Relaxed point defects in KAgCuNbSe4 (Ama2)

Each is one defect in a periodic cell, named by the atoms that it adds and removes. Nearby atoms may have rearranged, and its site needn't be the most stable one. Unless it was free, the lattice is the bulk crystal's, which may come from another functional.

One Se vacancy (Ag6Cu6K6Nb6Se23, charge +2), loosely relaxed in r2SCAN+rVV10:
47
Lattice="-7.8446 0 5.6636 0 9.7152 -2.8318 -7.8446 0 -11.3272" pbc="T T T"
Se -7.88 7.402 -11.204
Cu -5.945 8.119 -10.075
Nb -9.747 2.258 -9.924
Ag -7.762 0.019 -9.537
K -10.271 6.128 -8.555
Se -13.737 9.35 -8.582
Se -11.754 2.305 -8.523
Se -13.744 5.459 -8.472
Se -7.791 2.373 -8.428
Nb -5.896 7.573 -7.356
Cu -9.802 2.269 -7.087
Nb -13.761 7.408 -7.075
Ag -3.806 9.647 -6.746
Se -7.82 7.223 -5.965
Se -3.98 7.193 -5.964
K -13.815 3.223 -5.771
Se -9.891 0.29 -5.696
Se -9.803 4.227 -5.691
Se -5.886 0.039 -5.58
K -5.834 3.441 -5.536
Se -11.81 7.442 -5.518
Cu -5.893 7.34 -4.451
Nb -9.865 2.299 -4.252
Ag -11.87 0.049 -3.888
Ag -7.935 0.002 -3.923
Se -5.844 9.373 -3.093
Se -5.844 5.475 -2.934
K -9.352 6.089 -2.858
Se -7.911 2.35 -2.771
Se -11.871 2.449 -2.839
K -1.948 6.211 -2.803
Se -3.874 2.23 -2.726
Nb -5.859 7.445 -1.533
Cu -9.919 2.348 -1.419
Cu -1.832 2.25 -1.424
Se -9.809 0.298 -0.127
Se -1.83 0.265 -0.063
Se -7.828 7.404 -0.073
Se -3.912 7.396 -0.059
K -5.779 3.442 -0.011
Se -9.957 4.246 0.044
Se -1.881 4.203 -0.011
Nb -9.81 2.253 1.4
Cu -5.883 7.364 1.36
Ag -7.773 0.022 1.562
Ag -3.908 0.003 1.559
Se -7.776 2.344 2.754

One Se vacancy (Ag6Cu6K6Nb6Se23, charge -2), relaxed in r2SCAN+rVV10:
47
Lattice="-7.8446 0 5.6636 0 9.7152 -2.8318 -7.8446 0 -11.3272" pbc="T T T"
Se -7.759 7.632 -11.092
Nb -9.853 2.264 -9.972
Ag -7.844 0.033 -9.795
Cu -5.848 7.776 -9.702
Se -7.816 2.382 -8.637
Se -13.647 9.435 -8.612
K -9.363 6.147 -8.47
Se -11.757 2.296 -8.428
Se -5.744 5.264 -8.421
Se -13.86 5.511 -8.386
Nb -5.822 7.363 -7.15
Cu -9.689 2.23 -7.129
Nb -13.729 7.515 -7.021
Ag -11.499 9.544 -7.03
Se -9.445 0.225 -5.802
Se -7.836 7.474 -5.764
Se -9.651 4.166 -5.669
Se -3.837 7.504 -5.707
K -13.486 3.548 -5.618
K -5.903 3.512 -5.608
Se -11.819 7.478 -5.469
Ag -7.197 0.186 -4.305
Ag -4.513 0.189 -4.343
Nb -9.655 2.178 -4.283
Cu -5.853 7.473 -4.309
Se -11.725 2.181 -2.985
Se -5.87 5.527 -2.861
K -2.149 6.256 -2.9
Se -5.995 9.448 -2.924
Se -4.032 2.324 -2.847
K -10.094 6.14 -2.838
Se -7.782 2.262 -2.74
Cu -9.855 2.211 -1.462
Cu -2.049 2.297 -1.471
Nb -5.935 7.46 -1.444
Ag -8.087 9.573 -1.267
Se -10.095 0.227 -0.111
Se -2.038 0.278 -0.133
Se -9.882 4.162 -0.036
Se -2.105 4.234 -0.04
Se -7.899 7.306 0.012
Se -3.951 7.405 0.004
K -5.999 3.544 0.095
Nb -9.921 2.204 1.378
Cu -5.931 7.39 1.41
Ag -4 0.015 1.64
Se -7.909 2.196 2.796

One Se vacancy (Ag6Cu6K6Nb6Se23, charge +1, atomic moments summing to 0.7 μB), relaxed in r2SCAN+rVV10:
47
Lattice="-7.8446 0 5.6636 0 9.7152 -2.8318 -7.8446 0 -11.3272" pbc="T T T"
Se -7.857 7.377 -11.242
Cu -5.914 8.027 -10.067
Nb -9.746 2.254 -9.938
Ag -7.774 0.015 -9.543
Se -13.754 9.353 -8.601
Se -11.761 2.311 -8.55
Se -13.722 5.448 -8.498
K -10.188 6.174 -8.544
Se -7.803 2.373 -8.434
Nb -5.934 7.633 -7.218
Cu -9.823 2.294 -7.101
Nb -13.748 7.402 -7.096
Ag -3.798 9.653 -6.772
Se -3.96 7.187 -5.905
Se -7.875 7.268 -5.833
Se -9.901 0.308 -5.722
K -13.787 3.283 -5.748
Se -9.916 4.242 -5.694
Se -5.914 0.007 -5.626
K -5.778 3.464 -5.584
Se -11.795 7.435 -5.579
Cu -5.881 7.299 -4.381
Nb -9.9 2.309 -4.268
Ag -7.993 0.024 -3.902
Ag -11.876 0.052 -3.925
Se -5.838 9.358 -3.071
Se -5.826 5.445 -2.878
K -9.416 6.118 -2.854
Se -3.865 2.247 -2.758
Se -11.882 2.421 -2.817
Se -7.921 2.395 -2.822
K -1.956 6.246 -2.828
Nb -5.849 7.433 -1.51
Cu -9.901 2.344 -1.428
Cu -1.836 2.254 -1.437
Ag -7.786 9.707 -1.281
Ag -3.903 9.713 -1.268
Se -9.803 0.293 -0.144
Se -1.841 0.263 -0.078
Se -7.826 7.388 -0.063
K -5.804 3.417 -0.02
Se -9.872 4.235 0.048
Se -1.872 4.203 -0.022
Se -3.892 7.395 -0.045
Nb -9.781 2.241 1.393
Cu -5.872 7.363 1.356
Se -7.757 2.301 2.77

One Se vacancy (Ag6Cu6K6Nb6Se23, charge -1, atomic moments summing to 0.8 μB), loosely relaxed in r2SCAN+rVV10:
47
Lattice="-7.8446 0 5.6636 0 9.7152 -2.8318 -7.8446 0 -11.3272" pbc="T T T"
Se -7.771 7.693 -11.115
Nb -9.897 2.276 -9.992
Ag -7.812 0.12 -9.771
Cu -5.796 7.617 -9.772
Se -7.843 2.495 -8.684
Se -5.725 5.42 -8.582
Se -13.645 9.468 -8.601
K -9.365 6.143 -8.52
Se -11.772 2.284 -8.417
Se -13.907 5.544 -8.336
Cu -9.693 2.275 -7.147
Nb -5.824 7.343 -7.05
Nb -13.722 7.555 -7.002
Ag -11.504 9.596 -7.031
Se -9.441 0.251 -5.828
K -13.424 3.488 -5.651
K -5.899 3.619 -5.671
Se -9.625 4.192 -5.675
Se -7.841 7.441 -5.707
Se -11.738 7.463 -5.567
Se -3.864 7.459 -5.627
Ag -4.504 0.124 -4.412
Ag -7.233 0.135 -4.297
Nb -9.619 2.2 -4.307
Cu -5.881 7.439 -4.229
Se -11.673 2.22 -2.985
Se -4.083 2.271 -2.923
K -2.144 6.226 -2.869
Se -5.987 9.427 -2.875
Se -7.737 2.251 -2.772
Se -5.866 5.501 -2.789
K -10.018 6.202 -2.827
Cu -9.792 2.177 -1.477
Cu -2.125 2.251 -1.494
Nb -5.936 7.448 -1.384
Ag -8.076 9.567 -1.228
Ag -3.973 9.699 -1.142
Se -10.065 0.182 -0.132
Se -2.035 0.264 -0.111
Se -9.881 4.132 -0.057
Se -2.243 4.209 -0.086
K -6.025 3.534 0.119
Se -7.911 7.306 0.059
Se -3.958 7.392 0.07
Nb -9.943 2.172 1.344
Cu -5.943 7.411 1.467
Se -7.969 2.198 2.801

One Ag vacancy (Ag5Cu6K6Nb6Se24, charge -1), relaxed in r2SCAN+rVV10:
47
Lattice="-7.8446 0 5.6636 0 9.7152 -2.8318 -7.8446 0 -11.3272" pbc="T T T"
Se -7.82 7.287 -11.301
Nb -9.776 2.268 -9.945
Cu -5.838 7.383 -9.939
Se -13.668 5.495 -8.555
Se -5.9 9.412 -8.617
Se -11.784 2.25 -8.52
Se -7.84 2.442 -8.525
Se -5.716 5.484 -8.47
K -9.776 6.145 -8.533
Se -13.977 9.42 -8.486
Cu -9.797 2.343 -7.125
Nb -13.752 7.434 -7.091
Nb -5.847 7.453 -7.101
Ag -7.891 9.673 -6.869
Ag -3.917 9.706 -6.88
Se -9.83 0.299 -5.823
K -6.013 3.438 -5.676
K -13.902 3.497 -5.691
Se -7.837 7.344 -5.672
Se -11.718 7.446 -5.696
Se -9.882 4.236 -5.641
Se -3.876 7.422 -5.64
Nb -9.846 2.244 -4.29
Cu -5.865 7.421 -4.268
Ag -11.866 0.026 -4.137
Se -5.834 9.443 -2.959
Se -7.852 2.303 -2.855
Se -11.813 2.29 -2.838
Se -3.944 2.275 -2.835
Se -5.852 5.496 -2.823
K -9.864 6.27 -2.83
K -1.791 6.357 -2.797
Cu -9.828 2.311 -1.458
Cu -1.964 2.193 -1.444
Nb -5.858 7.476 -1.443
Ag -3.782 9.658 -1.288
Se -9.796 0.292 -0.142
Se -2.097 4.197 -0.079
Se -1.702 0.281 -0.018
K -5.685 3.478 0.03
Se -9.88 4.238 -0.011
Se -7.857 7.421 -0.033
Se -3.909 7.421 0.027
Nb -9.826 2.264 1.368
Cu -5.903 7.51 1.411
Ag -7.82 0.028 1.609
Se -7.842 2.351 2.792

One Nb vacancy (Ag6Cu6K6Nb5Se24, charge -5), loosely relaxed in r2SCAN+rVV10:
47
Lattice="-7.8446 0 5.6636 0 9.7152 -2.8318 -7.8446 0 -11.3272" pbc="T T T"
Se -7.902 7.607 -11.242
Nb -9.906 2.359 -9.979
Ag -7.906 0.147 -9.694
Cu -5.892 7.689 -9.741
Se -5.831 5.484 -8.809
Se -7.912 2.52 -8.6
Se -13.797 9.521 -8.65
Se -11.856 2.387 -8.487
K -8.907 6.268 -8.228
Cu -9.831 2.239 -7.121
Nb -13.857 7.555 -7.102
Ag -11.662 9.613 -7.063
Ag -4.358 9.21 -6.859
Ag -7.174 8.924 -6.753
Se -5.92 0.185 -5.952
K -5.817 4.247 -5.859
Se -9.582 0.213 -5.795
K -13.352 3.579 -5.655
Se -11.886 7.404 -5.725
Se -9.857 4.157 -5.641
Se -3.552 7.377 -5.343
Se -8.078 7.18 -5.175
Cu -5.794 7.444 -4.608
Nb -9.731 2.147 -4.295
Se -5.876 9.355 -3.004
Se -7.762 2.046 -2.893
Se -11.716 2.163 -2.869
Se -3.99 2.197 -2.946
Se -5.567 5.49 -2.761
K -1.968 6.264 -2.805
K -10.502 6.4 -2.77
Cu -9.707 2.125 -1.47
Cu -2.076 2.353 -1.495
Nb -5.808 7.446 -1.44
Ag -7.874 9.641 -1.287
Se -9.939 0.188 -0.053
Se -2.053 0.364 -0.117
K -6.24 3.425 -0.126
Se -9.741 4.12 -0.072
Se -2.123 4.309 -0.064
Se -7.859 7.304 -0.1
Se -3.9 7.516 0.128
Nb -9.842 2.172 1.357
Cu -5.977 7.471 1.389
Ag -4.023 0.078 1.67
Se -7.864 2.228 2.843
Se -6.202 5.556 2.844

One Nb vacancy (Ag6Cu6K6Nb5Se24, charge -4, atomic moments summing to 0.8 μB), loosely relaxed in r2SCAN+rVV10:
47
Lattice="-7.8446 0 5.6636 0 9.7152 -2.8318 -7.8446 0 -11.3272" pbc="T T T"
Se -7.893 7.63 -11.226
Nb -9.904 2.36 -9.977
Ag -7.875 0.157 -9.711
Cu -5.922 7.704 -9.709
Se -5.814 5.544 -8.759
Se -13.789 9.488 -8.673
Se -7.902 2.522 -8.609
Se -11.846 2.399 -8.475
K -8.946 6.315 -8.201
Cu -9.813 2.268 -7.12
Nb -13.849 7.549 -7.1
Ag -11.645 9.608 -7.101
Ag -4.175 9.423 -6.868
Ag -6.987 8.886 -6.735
Se -5.895 0.193 -5.963
K -5.942 4.083 -5.869
Se -9.553 0.242 -5.804
Se -11.863 7.405 -5.746
K -13.363 3.594 -5.61
Se -9.822 4.182 -5.631
Se -3.584 7.453 -5.387
Se -8.076 7.271 -5.157
Cu -5.797 7.428 -4.556
Nb -9.719 2.162 -4.297
Se -5.869 9.394 -2.969
Se -7.774 2.065 -2.868
Se -11.724 2.161 -2.901
Se -4.038 2.204 -2.886
Se -5.541 5.501 -2.85
K -1.989 6.293 -2.844
K -10.471 6.358 -2.758
Cu -9.745 2.119 -1.471
Cu -2.085 2.324 -1.483
Nb -5.802 7.434 -1.478
Ag -7.899 9.594 -1.281
Se -9.914 0.137 -0.112
Se -2.054 0.347 -0.09
K -6.276 3.462 -0.115
Se -2.112 4.293 -0.08
Se -7.847 7.23 -0.141
Se -9.858 4.076 -0.04
Se -3.914 7.472 0.106
Nb -9.923 2.108 1.358
Cu -5.986 7.423 1.376
Ag -4.014 0.071 1.717
Se -7.923 2.193 2.804
Se -6.234 5.544 2.874

One interstitial Se atom (Ag6Cu6K6Nb6Se25, charge -2), loosely relaxed in r2SCAN+rVV10:
49
Lattice="-7.8446 0 5.6636 0 9.7152 -2.8318 -7.8446 0 -11.3272" pbc="T T T"
Ag -7.637 9.625 -12.544
Se -7.666 7.381 -11.247
Nb -9.678 2.118 -9.891
Cu -5.798 7.64 -9.844
K -9.27 6.543 -8.564
Se -13.506 9.361 -8.582
Se -7.637 2.243 -8.537
Se -11.578 2.098 -8.38
Se -5.842 5.642 -8.415
Se -5.919 9.593 -8.443
Se -11.994 5.364 -7.723
Cu -9.536 2.263 -7.069
Nb -13.479 7.29 -7.118
Nb -5.858 7.588 -7.005
K -14.122 3.729 -5.83
Se -9.354 4.253 -5.719
Se -9.706 0.338 -5.635
K -5.876 3.527 -5.605
Se -3.862 7.496 -5.586
Se -7.816 7.45 -5.546
Se -11.602 7.769 -5.337
Nb -9.659 2.383 -4.258
Cu -5.823 7.494 -4.195
Ag -3.914 0.113 -3.901
Ag -7.832 0.094 -3.755
Ag -11.765 0.214 -3.848
Se -11.742 2.688 -2.996
K -9.95 6.249 -2.87
Se -5.756 9.525 -2.9
Se -6.025 5.556 -2.784
Se -7.803 2.434 -2.652
Se -3.918 2.419 -2.71
K -2.558 6.183 -2.666
Cu -1.884 2.259 -1.394
Cu -9.912 2.515 -1.44
Nb -6.006 7.547 -1.415
Ag -3.752 9.53 -1.13
Se -9.938 0.46 -0.16
Se -8.084 7.61 -0.161
Se -1.813 0.183 -0.116
Se -1.949 4.146 0.116
Se -9.956 4.377 0.065
Se -4.13 7.277 0.142
K -5.426 4.069 0.754
Ag -7.878 0.154 1.436
Nb -9.855 2.382 1.405
Cu -6.267 7.437 1.373
Se -7.829 2.38 2.769
Se -7.285 5.84 2.765

One interstitial Se atom (Ag6Cu6K6Nb6Se25, charge -1, atomic moments summing to 0.7 μB), relaxed in r2SCAN+rVV10:
49
Lattice="-7.8446 0 5.6636 0 9.7152 -2.8318 -7.8446 0 -11.3272" pbc="T T T"
Ag -7.717 9.684 -12.533
Se -7.75 7.415 -11.269
Nb -9.733 2.175 -9.883
Cu -5.833 7.631 -9.862
Se -13.57 9.429 -8.55
Se -7.728 2.271 -8.476
K -9.364 6.473 -8.544
Se -5.902 9.59 -8.479
Se -11.671 2.153 -8.417
Se -5.889 5.64 -8.45
Se -12.161 5.301 -7.509
Cu -9.666 2.29 -7.06
Nb -13.572 7.393 -7.058
Nb -5.868 7.583 -7.033
Se -9.46 4.275 -5.707
Se -9.755 0.353 -5.637
K -14.074 3.493 -5.632
K -5.888 3.546 -5.609
Se -7.814 7.478 -5.559
Se -3.86 7.473 -5.628
Se -11.643 7.704 -5.415
Nb -9.7 2.392 -4.243
Cu -5.807 7.494 -4.22
Ag -3.891 0.093 -3.93
Ag -7.831 0.11 -3.815
Ag -11.764 0.215 -3.828
Se -11.746 2.657 -2.912
Se -5.767 9.518 -2.913
Se -5.933 5.557 -2.802
K -9.948 6.244 -2.847
Se -3.918 2.403 -2.732
Se -7.803 2.45 -2.691
K -2.282 6.312 -2.678
Cu -1.906 2.291 -1.388
Cu -9.863 2.508 -1.41
Nb -5.955 7.539 -1.427
Ag -3.789 9.577 -1.127
Se -1.86 0.235 -0.104
Se -9.878 0.45 -0.141
Se -8.02 7.578 -0.131
Se -1.939 4.191 0.102
Se -9.884 4.375 0.097
Se -4.067 7.316 0.136
K -5.437 3.88 0.362
Nb -9.825 2.371 1.424
Cu -6.163 7.508 1.375
Ag -7.843 0.141 1.494
Se -6.889 5.704 2.689
Se -7.818 2.368 2.822

One interstitial K atom (Ag6Cu6K7Nb6Se24, charge +1), loosely relaxed in r2SCAN+rVV10:
49
Lattice="-7.8446 0 5.6636 0 9.7152 -2.8318 -7.8446 0 -11.3272" pbc="T T T"
K -7.409 4.234 -11.578
Se -7.82 7.519 -11.375
Cu -5.849 7.451 -9.96
Ag -7.85 0.063 -9.896
Nb -10.014 2.181 -9.917
Se -7.852 2.42 -8.781
Se -13.652 9.496 -8.67
Se -5.937 5.452 -8.61
Se -5.818 9.381 -8.555
K -9.66 6.41 -8.523
Se -13.547 5.548 -8.417
Se -11.761 2.165 -8.212
Cu -9.569 2.258 -7.117
Nb -5.837 7.366 -7.127
Nb -13.641 7.585 -7.11
Ag -3.823 9.549 -6.835
Ag -7.739 9.59 -6.728
Se -9.577 0.24 -5.774
K -5.609 3.455 -5.731
Se -9.036 4.131 -5.678
Se -3.86 7.218 -5.693
K -12.125 4.324 -5.643
Se -7.779 7.28 -5.643
Se -11.67 7.593 -5.633
Nb -9.448 2.201 -4.266
Cu -5.811 7.317 -4.252
Ag -11.66 0.14 -4.149
Se -11.515 2.469 -2.969
Se -4.016 2.2 -2.937
K -2.278 6.251 -2.868
Se -5.897 9.329 -2.894
Se -5.873 5.394 -2.797
Se -7.609 2.147 -2.682
K -9.516 6.233 -2.747
Cu -2.178 2.218 -1.423
Cu -9.663 2.254 -1.429
Nb -5.889 7.362 -1.402
Ag -7.86 9.616 -1.097
Ag -3.994 9.644 -1.042
Se -9.743 0.217 -0.124
Se -2.134 0.206 -0.089
Se -2.653 4.112 0.018
Se -9.735 4.154 0.035
Se -3.895 7.311 0.027
Se -7.843 7.297 0.086
K -6.077 3.433 0.178
Nb -9.815 2.168 1.398
Cu -5.842 7.428 1.417
Se -7.924 2.209 2.96

One interstitial Ag atom (Ag7Cu6K6Nb6Se24, charge +1), relaxed in r2SCAN+rVV10:
49
Lattice="-7.8446 0 5.6636 0 9.7152 -2.8318 -7.8446 0 -11.3272" pbc="T T T"
Ag -7.933 9.63 -12.744
Se -7.856 7.38 -11.392
Nb -9.849 2.234 -10.016
Cu -5.876 7.56 -9.98
Se -13.713 9.381 -8.727
Se -7.819 2.332 -8.612
Se -5.906 5.554 -8.62
Se -11.775 2.294 -8.517
Se -13.658 5.457 -8.513
K -9.837 6.239 -8.548
Se -5.876 9.509 -8.433
Ag -5.888 0.459 -8.132
Cu -9.77 2.293 -7.175
Nb -13.705 7.445 -7.161
Nb -5.895 7.419 -7.119
Ag -11.658 9.648 -7.064
Ag -3.818 9.61 -6.738
Ag -7.896 9.659 -6.687
Se -9.673 0.281 -5.85
K -13.792 3.444 -5.752
K -5.748 3.601 -5.65
Se -9.775 4.218 -5.735
Se -7.876 7.284 -5.688
Se -3.921 7.261 -5.682
Se -11.725 7.413 -5.699
Nb -9.753 2.256 -4.355
Cu -5.901 7.346 -4.3
Se -11.79 2.338 -2.961
Se -5.913 9.377 -2.981
Se -3.942 2.29 -2.879
K -2.054 6.173 -2.881
Se -7.838 2.334 -2.845
Se -5.897 5.436 -2.848
K -9.705 6.248 -2.839
Cu -9.849 2.242 -1.513
Cu -1.957 2.309 -1.512
Nb -5.897 7.413 -1.474
Ag -7.874 9.663 -1.19
Ag -3.963 9.692 -1.2
Se -9.826 0.237 -0.16
Se -2.05 0.28 -0.209
Se -9.863 4.177 -0.081
Se -3.898 7.353 -0.051
K -5.907 3.438 -0.018
Se -2.002 4.212 -0.049
Se -7.868 7.334 -0.013
Nb -9.821 2.223 1.323
Cu -5.87 7.335 1.337
Se -7.831 2.313 2.756

One interstitial Cu atom (Ag6Cu7K6Nb6Se24, charge +1), loosely relaxed in r2SCAN+rVV10:
49
Lattice="-7.8446 0 5.6636 0 9.7152 -2.8318 -7.8446 0 -11.3272" pbc="T T T"
Se -7.847 7.406 -11.306
Cu -5.8 7.419 -10.019
Nb -9.905 2.286 -9.915
Ag -7.851 0.08 -9.587
Se -5.617 5.402 -8.701
Se -13.771 5.531 -8.573
K -10.109 6.201 -8.561
Se -5.799 9.383 -8.642
Se -13.821 9.479 -8.65
Se -11.883 2.316 -8.473
Se -7.934 2.457 -8.452
Nb -5.737 7.369 -7.214
Nb -13.771 7.489 -7.169
Cu -9.933 2.361 -7.07
Ag -11.752 9.65 -7.068
Ag -7.785 9.595 -6.91
Ag -3.878 9.672 -6.839
Se -9.743 0.283 -5.86
Se -7.76 7.187 -5.86
K -14.435 3.696 -5.824
Se -11.733 7.412 -5.794
K -5.669 3.488 -5.665
Se -3.84 7.333 -5.706
Se -10.068 4.25 -5.502
Cu -5.857 7.336 -4.358
Nb -9.782 2.149 -4.248
Cu -11.718 4.067 -3.821
Se -5.886 9.377 -3.038
Se -7.751 2.234 -2.904
Se -3.939 2.279 -2.862
Se -5.866 5.447 -2.869
K -9.443 6.45 -2.865
K -1.955 6.276 -2.847
Se -11.726 2.037 -2.686
Nb -5.87 7.435 -1.502
Cu -9.657 2.244 -1.432
Cu -1.989 2.281 -1.44
Se -9.744 0.248 -0.111
Se -1.957 0.304 -0.066
Se -7.847 7.386 -0.051
K -5.923 3.442 -0.006
Se -9.784 4.197 -0.046
Se -2.151 4.227 -0.029
Se -3.908 7.419 -0.04
Cu -5.892 7.473 1.335
Nb -9.8 2.236 1.37
Ag -7.786 0.008 1.647
Ag -3.976 0.019 1.619
Se -7.844 2.319 2.828

One interstitial Nb atom (Ag6Cu6K6Nb7Se24, charge +5), loosely relaxed in r2SCAN+rVV10:
49
Lattice="-7.8446 0 5.6636 0 9.7152 -2.8318 -7.8446 0 -11.3272" pbc="T T T"
Se -7.811 7.4 -11.326
Nb -9.868 2.279 -9.98
Cu -5.833 7.528 -9.958
Ag -7.905 0.033 -9.679
Se -13.848 9.419 -8.703
Se -7.856 2.402 -8.552
Se -5.766 5.552 -8.596
K -9.723 6.066 -8.634
Se -5.979 9.55 -8.621
Se -11.81 2.316 -8.483
Se -13.529 5.535 -8.409
Ag -11.721 9.714 -7.293
Cu -9.813 2.35 -7.146
Nb -5.837 7.419 -7.112
Nb -13.735 7.527 -7.137
Ag -3.852 9.632 -6.827
Ag -7.978 9.634 -6.525
Se -9.607 0.31 -5.875
K -14.16 3.518 -5.769
Se -7.814 7.227 -5.711
Se -3.91 7.351 -5.659
K -6.018 3.702 -5.643
Se -9.955 4.205 -5.629
Se -11.616 7.597 -5.61
Nb -9.758 2.225 -4.339
Cu -5.876 7.416 -4.262
Nb -11.738 9.714 -4.31
Se -3.964 2.236 -2.888
Se -6.027 9.418 -2.899
Se -11.872 2.111 -2.811
Se -7.842 2.378 -2.84
Se -5.763 5.472 -2.843
K -9.317 5.993 -2.77
K -2.087 6.323 -2.81
Cu -9.827 2.194 -1.482
Cu -1.999 2.282 -1.491
Nb -5.877 7.421 -1.428
Ag -7.72 9.709 -0.766
Se -9.616 0.131 -0.189
Se -2.007 0.287 -0.136
Se -9.997 4.134 -0.076
Se -2.088 4.217 -0.089
K -5.69 3.547 0.045
Se -3.883 7.449 -0.017
Se -7.841 7.259 0.053
Nb -9.851 2.237 1.359
Cu -5.825 7.359 1.385
Ag -3.992 0.034 1.596
Se -7.889 2.447 2.748

One interstitial Nb atom (Ag6Cu6K6Nb7Se24, charge +3), loosely relaxed in r2SCAN+rVV10:
49
Lattice="-7.8446 0 5.6636 0 9.7152 -2.8318 -7.8446 0 -11.3272" pbc="T T T"
Se -7.727 7.377 -11.178
Cu -5.613 7.387 -9.974
Nb -9.81 2.3 -9.929
Ag -7.887 0.008 -9.52
Se -13.959 9.385 -8.694
Se -5.605 9.396 -8.678
Se -11.782 2.443 -8.48
Se -7.8 2.442 -8.514
Se -13.794 5.489 -8.458
Se -5.479 5.492 -8.493
K -10.01 5.977 -8.521
Ag -7.838 9.51 -7.532
Ag -11.753 9.556 -7.508
Cu -9.775 2.561 -7.119
Nb -13.769 7.471 -7.13
Nb -5.748 7.452 -7.132
Se -9.798 0.306 -6.243
Se -11.559 7.488 -5.836
Se -7.952 7.479 -5.848
K -13.98 3.533 -5.65
K -5.979 3.486 -5.639
Se -3.976 7.457 -5.484
Se -9.72 4.179 -5.371
Nb -9.776 9.539 -5.32
Nb -9.779 1.963 -4.367
Cu -6.07 7.551 -4.286
Ag -3.951 0.061 -3.775
Se -6.181 5.554 -2.931
Se -5.939 9.503 -2.881
Se -11.701 1.676 -2.751
Se -7.851 1.657 -2.756
Se -3.951 2.425 -2.806
K -1.915 6.388 -2.751
K -9.728 6.207 -2.719
Nb -5.997 7.468 -1.467
Cu -9.774 2.287 -1.377
Cu -1.971 2.284 -1.424
Se -9.892 4.21 -0.057
Se -4.001 7.321 -0.055
Se -9.779 0.188 0.042
Se -1.984 0.29 -0.034
K -5.648 3.628 -0.003
Se -1.957 4.233 -0.04
Se -7.954 7.425 0.019
Nb -9.827 2.324 1.435
Cu -5.96 7.352 1.364
Ag -3.965 0.029 1.752
Ag -7.761 0.104 1.862
Se -7.86 2.46 2.84

One interstitial Nb atom (Ag6Cu6K6Nb7Se24, charge +4, atomic moments summing to 0.9 μB), loosely relaxed in r2SCAN+rVV10:
49
Lattice="-7.8446 0 5.6636 0 9.7152 -2.8318 -7.8446 0 -11.3272" pbc="T T T"
Se -7.823 7.399 -11.334
Nb -9.864 2.267 -9.975
Cu -5.847 7.521 -9.963
Ag -7.891 0.035 -9.68
Se -13.828 9.428 -8.713
Se -5.773 5.548 -8.599
K -9.739 6.07 -8.633
Se -5.992 9.538 -8.606
Se -11.812 2.329 -8.485
Se -7.852 2.4 -8.547
Se -13.543 5.534 -8.422
Ag -11.715 9.703 -7.297
Cu -9.814 2.355 -7.146
Nb -5.844 7.415 -7.114
Nb -13.748 7.527 -7.148
Ag -3.864 9.643 -6.823
Ag -7.977 9.634 -6.523
Se -9.601 0.312 -5.875
K -14.159 3.518 -5.764
Se -7.822 7.228 -5.713
Se -3.914 7.357 -5.661
K -6.007 3.676 -5.646
Se -9.93 4.21 -5.628
Se -11.645 7.568 -5.642
Nb -9.748 2.225 -4.335
Cu -5.884 7.418 -4.265
Nb -11.743 9.706 -4.323
Se -3.961 2.242 -2.872
Se -6.018 9.423 -2.896
Se -11.858 2.134 -2.845
Se -7.84 2.373 -2.823
Se -5.777 5.474 -2.85
K -9.326 6.01 -2.771
K -2.095 6.324 -2.807
Cu -9.833 2.197 -1.479
Cu -1.988 2.272 -1.482
Nb -5.872 7.43 -1.434
Ag -7.719 9.712 -0.772
Se -9.63 0.148 -0.151
Se -1.996 0.275 -0.123
Se -9.999 4.141 -0.075
Se -2.074 4.208 -0.081
K -5.678 3.54 0.042
Se -3.874 7.429 -0.025
Se -7.837 7.262 0.051
Nb -9.849 2.248 1.368
Cu -5.817 7.367 1.377
Ag -3.992 0.031 1.617
Se -7.881 2.45 2.753

One interstitial Nb atom (Ag6Cu6K6Nb7Se24, charge +2, atomic moments summing to 0.9 μB), loosely relaxed in r2SCAN+rVV10:
49
Lattice="-7.8446 0 5.6636 0 9.7152 -2.8318 -7.8446 0 -11.3272" pbc="T T T"
Se -7.738 7.375 -11.173
Cu -5.614 7.374 -9.969
Nb -9.813 2.302 -9.941
Ag -7.899 0.003 -9.515
Se -13.968 9.381 -8.689
Se -5.584 9.389 -8.672
Se -11.788 2.438 -8.497
Se -7.804 2.441 -8.53
Se -5.492 5.483 -8.48
K -9.998 5.985 -8.485
Se -13.778 5.486 -8.446
Ag -7.81 9.549 -7.524
Ag -11.774 9.593 -7.493
Cu -9.78 2.54 -7.135
Nb -13.768 7.475 -7.116
Nb -5.749 7.454 -7.123
Se -9.797 0.287 -6.232
Se -7.954 7.48 -5.868
Se -11.569 7.489 -5.845
K -13.905 3.515 -5.63
K -5.998 3.466 -5.632
Se -3.974 7.441 -5.474
Se -9.712 4.193 -5.42
Nb -9.773 9.537 -5.289
Nb -9.778 1.978 -4.379
Cu -6.083 7.538 -4.291
Ag -3.946 0.056 -3.742
Se -6.185 5.549 -2.922
Se -5.953 9.494 -2.884
Se -11.696 1.748 -2.778
Se -7.853 1.724 -2.783
Se -3.957 2.437 -2.817
K -1.889 6.348 -2.771
K -9.752 6.19 -2.742
Nb -5.994 7.465 -1.464
Cu -9.771 2.31 -1.386
Cu -1.978 2.296 -1.432
Se -9.881 4.213 -0.053
Se -3.992 7.328 -0.056
Se -1.985 0.295 -0.05
K -5.698 3.612 -0.011
Se -1.961 4.244 -0.038
Se -7.944 7.41 0.025
Se -9.785 0.139 0.095
Nb -9.827 2.316 1.419
Cu -5.952 7.344 1.37
Ag -3.968 0.03 1.732
Ag -7.763 0.099 1.877
Se -7.857 2.464 2.839
